Relaxed structures from a DFT study of interstitial H next to interstitial H in GaAs (F-43m)

They can include metastable forms, forms that only their symmetry keeps from distorting, and reference structures, such as a clean host or a free molecule. Many lattices were held, and may come from another functional. Learned potentials proposed many of the starting structures, and made any amorphous part.

A supercell with the defect (32 As, 32 Ga and 2 H atoms), relaxed in r2SCAN:
66
Lattice="0 0 -11.3358 11.3362 0 0 0 -11.3362 0" pbc="T T T"
Ga 2.836 -2.83 -11.334
As 1.418 -9.92 -9.921
As 7.086 -9.92 -9.945
As 4.234 -7.067 -9.936
As 9.92 -7.088 -9.918
As 1.418 -4.252 -9.921
As 7.086 -4.252 -9.92
As 4.252 -1.415 -9.918
As 9.939 -1.434 -9.939
Ga 0.009 -8.5 -8.503
Ga 5.638 -8.483 -8.532
Ga 2.828 -5.661 -8.501
Ga 8.505 -5.664 -8.504
Ga 0.003 -2.842 -8.502
Ga 5.664 -2.84 -8.506
Ga 2.823 -0.004 -8.5
Ga 8.532 -0.017 -8.532
H 6.979 -10.279 -7.191
As 4.225 -9.92 -7.084
As 9.943 -9.918 -7.085
As 1.418 -7.08 -7.085
As 7.088 -7.071 -7.082
As 4.25 -4.253 -7.085
As 9.92 -4.25 -7.085
As 1.416 -1.429 -7.084
As 7.084 -1.435 -7.086
H 7.162 -9.574 -7.013
Ga 2.824 -8.5 -5.666
Ga 0.006 -5.658 -5.671
Ga 5.666 -5.664 -5.666
Ga 2.83 -2.841 -5.667
Ga 8.504 -2.835 -5.666
Ga 0.007 -0.002 -5.671
Ga 8.538 -8.478 -5.632
Ga 5.638 -0.016 -5.638
As 4.252 -7.088 -4.25
As 7.085 -4.251 -4.25
As 9.919 -1.414 -4.251
As 1.416 -9.92 -4.248
As 7.085 -9.918 -4.227
As 9.941 -7.061 -4.229
As 1.418 -4.251 -4.247
As 4.231 -1.434 -4.232
Ga 2.826 -11.333 -2.828
Ga 0.006 -8.506 -2.828
Ga 5.667 -8.5 -2.824
Ga 2.835 -5.67 -2.835
Ga 8.499 -5.658 -2.828
Ga 5.668 -2.842 -2.831
Ga 11.333 -2.83 -2.837
Ga 8.5 -0.002 -2.827
As 4.249 -9.92 -1.416
As 9.922 -9.92 -1.418
As 1.418 -7.086 -1.416
As 7.085 -7.08 -1.416
As 4.249 -4.252 -1.416
As 9.923 -4.251 -1.416
As 1.417 -1.419 -1.417
As 7.086 -1.429 -1.418
Ga 0.006 -11.333 -0.008
Ga 2.829 -8.504 -0.005
Ga 8.503 -8.5 -0.009
Ga 5.669 -5.661 -0.006
Ga 11.335 -5.671 0.001
Ga 8.503 -2.841 -0.004
Ga 5.67 -0.004 -0.011

A supercell with the defect (32 As, 32 Ga and 2 H atoms), relaxed in HSE06:
66
Lattice="0 0 -11.3358 11.3362 0 0 0 -11.3362 0" pbc="T T T"
Ga -0.001 -5.67 -11.334
Ga 2.836 -2.832 -11.334
As 1.418 -9.919 -9.921
As 7.086 -9.92 -9.943
As 4.235 -7.068 -9.935
As 9.92 -7.088 -9.918
As 1.418 -4.252 -9.92
As 7.085 -4.252 -9.919
As 4.252 -1.415 -9.918
As 9.938 -1.434 -9.939
Ga 0.008 -8.501 -8.502
Ga 5.64 -8.486 -8.53
Ga 2.829 -5.662 -8.5
Ga 8.504 -5.666 -8.503
Ga 0.004 -2.84 -8.501
Ga 5.665 -2.839 -8.505
Ga 2.825 -0.003 -8.501
Ga 8.533 -0.016 -8.533
H 6.972 -10.283 -7.198
As 4.227 -9.92 -7.084
As 9.938 -9.917 -7.085
As 1.418 -7.081 -7.085
As 7.089 -7.074 -7.081
As 4.25 -4.252 -7.085
As 9.92 -4.25 -7.085
As 1.416 -1.424 -7.085
As 7.084 -1.432 -7.087
H 7.159 -9.576 -7.014
Ga 2.826 -8.501 -5.666
Ga 0.007 -5.659 -5.671
Ga 5.668 -5.666 -5.666
Ga 2.829 -2.84 -5.669
Ga 8.503 -2.835 -5.667
Ga 0.005 0 -5.67
Ga 8.54 -8.478 -5.63
Ga 5.638 -0.016 -5.638
As 4.252 -7.088 -4.25
As 7.085 -4.25 -4.25
As 9.919 -1.414 -4.251
As 1.416 -9.919 -4.248
As 7.085 -9.917 -4.232
As 9.942 -7.061 -4.228
As 1.418 -4.251 -4.248
As 4.232 -1.434 -4.233
Ga 2.827 -11.334 -2.828
Ga 0.007 -8.506 -2.827
Ga 5.668 -8.501 -2.826
Ga 2.836 -5.67 -2.835
Ga 8.499 -5.659 -2.827
Ga 5.669 -2.84 -2.83
Ga 11.334 -2.831 -2.836
Ga 8.5 0 -2.829
As 4.249 -9.92 -1.416
As 9.922 -9.919 -1.418
As 1.418 -7.085 -1.416
As 7.085 -7.081 -1.416
As 4.25 -4.252 -1.416
As 9.922 -4.251 -1.416
As 1.417 -1.419 -1.417
As 7.085 -1.424 -1.419
Ga 0.006 -11.334 -0.007
Ga 2.83 -8.504 -0.004
Ga 8.504 -8.501 -0.008
Ga 5.67 -5.662 -0.004
Ga 8.501 -2.84 -0.005
Ga 5.669 -0.003 -0.009

A supercell with the defect (32 As, 32 Ga and 2 H atoms), relaxed in PBEsol:
66
Lattice="0 0 -11.3358 11.3362 0 0 0 -11.3362 0" pbc="T T T"
Ga -0.001 -5.67 -11.334
Ga 2.836 -2.832 -11.334
As 1.418 -9.919 -9.921
As 7.086 -9.921 -9.943
As 4.235 -7.068 -9.935
As 9.919 -7.088 -9.918
As 1.417 -4.252 -9.92
As 7.085 -4.253 -9.92
As 4.252 -1.415 -9.918
As 9.937 -1.433 -9.938
Ga 0.008 -8.5 -8.503
Ga 5.641 -8.487 -8.529
Ga 2.83 -5.662 -8.5
Ga 8.504 -5.666 -8.502
Ga 0.003 -2.84 -8.501
Ga 5.664 -2.839 -8.506
Ga 2.825 -0.003 -8.501
Ga 8.53 -0.014 -8.531
H 6.971 -10.295 -7.197
As 4.227 -9.92 -7.084
As 9.939 -9.917 -7.085
As 1.418 -7.081 -7.085
As 7.09 -7.075 -7.08
As 4.25 -4.252 -7.085
As 9.919 -4.25 -7.086
As 1.415 -1.424 -7.086
As 7.083 -1.432 -7.087
H 7.169 -9.566 -7.004
Ga 2.826 -8.501 -5.666
Ga 0.006 -5.659 -5.671
Ga 5.668 -5.666 -5.666
Ga 2.829 -2.839 -5.668
Ga 8.503 -2.834 -5.667
Ga 0.005 0 -5.67
Ga 8.539 -8.48 -5.631
Ga 5.639 -0.014 -5.64
As 4.252 -7.088 -4.251
As 7.085 -4.25 -4.251
As 9.919 -1.414 -4.251
As 1.416 -9.919 -4.249
As 7.085 -9.917 -4.232
As 9.941 -7.061 -4.229
As 1.418 -4.251 -4.248
As 4.231 -1.433 -4.233
Ga 2.827 -11.334 -2.828
Ga 0.007 -8.506 -2.827
Ga 5.667 -8.501 -2.826
Ga 2.835 -5.67 -2.835
Ga 8.5 -5.659 -2.828
Ga 5.669 -2.84 -2.831
Ga 11.334 -2.831 -2.836
Ga 8.5 -0.001 -2.829
As 4.249 -9.919 -1.416
As 9.921 -9.92 -1.418
As 1.418 -7.085 -1.416
As 7.085 -7.081 -1.417
As 4.25 -4.252 -1.417
As 9.922 -4.251 -1.416
As 1.417 -1.419 -1.417
As 7.085 -1.425 -1.419
Ga 0.006 -11.334 -0.007
Ga 2.83 -8.504 -0.004
Ga 8.504 -8.501 -0.008
Ga 5.67 -5.663 -0.005
Ga 8.502 -2.839 -0.005
Ga 5.669 -0.003 -0.01

A supercell with the defect (32 As, 32 Ga and 2 H atoms), relaxed in RPBE:
66
Lattice="0 0 -11.3358 11.3362 0 0 0 -11.3362 0" pbc="T T T"
Ga 11.335 -5.67 -11.335
Ga 2.836 -2.831 -11.334
As 1.418 -9.92 -9.921
As 7.086 -9.921 -9.944
As 4.233 -7.064 -9.937
As 9.92 -7.088 -9.918
As 1.418 -4.252 -9.921
As 7.086 -4.253 -9.919
As 4.252 -1.415 -9.918
As 9.941 -1.437 -9.941
Ga 0.007 -8.501 -8.503
Ga 5.636 -8.482 -8.534
Ga 2.828 -5.661 -8.499
Ga 8.503 -5.667 -8.502
Ga 0.003 -2.842 -8.501
Ga 5.664 -2.839 -8.506
Ga 2.824 -0.003 -8.501
Ga 8.534 -0.019 -8.536
H 6.974 -10.282 -7.194
As 4.227 -9.921 -7.084
As 9.938 -9.917 -7.085
As 1.418 -7.082 -7.085
As 7.09 -7.077 -7.08
As 4.251 -4.253 -7.084
As 9.919 -4.25 -7.085
As 1.415 -1.426 -7.085
As 7.083 -1.432 -7.087
H 7.164 -9.574 -7.008
Ga 2.827 -8.5 -5.666
Ga 0.008 -5.657 -5.673
Ga 5.668 -5.667 -5.667
Ga 2.829 -2.841 -5.669
Ga 8.503 -2.833 -5.667
Ga 0.004 -0.001 -5.671
Ga 8.545 -8.474 -5.625
Ga 5.634 -0.019 -5.636
As 4.252 -7.088 -4.25
As 7.085 -4.251 -4.252
As 9.919 -1.414 -4.252
As 1.416 -9.92 -4.249
As 7.085 -9.918 -4.232
As 9.947 -7.055 -4.224
As 1.418 -4.251 -4.247
As 4.228 -1.437 -4.229
Ga 2.826 -11.332 -2.827
Ga 0.008 -8.507 -2.826
Ga 5.667 -8.501 -2.827
Ga 2.835 -5.67 -2.835
Ga 8.497 -5.657 -2.826
Ga 5.669 -2.842 -2.831
Ga 11.333 -2.83 -2.837
Ga 8.499 0 -2.83
As 4.249 -9.92 -1.416
As 9.921 -9.92 -1.418
As 1.419 -7.085 -1.416
As 7.085 -7.082 -1.417
As 4.249 -4.252 -1.416
As 9.923 -4.251 -1.416
As 1.417 -1.419 -1.417
As 7.086 -1.427 -1.419
Ga 0.007 -11.332 -0.008
Ga 2.83 -8.504 -0.004
Ga 8.504 -8.5 -0.008
Ga 5.671 -5.661 -0.006
Ga 8.501 -2.841 -0.005
Ga 5.669 -0.004 -0.01
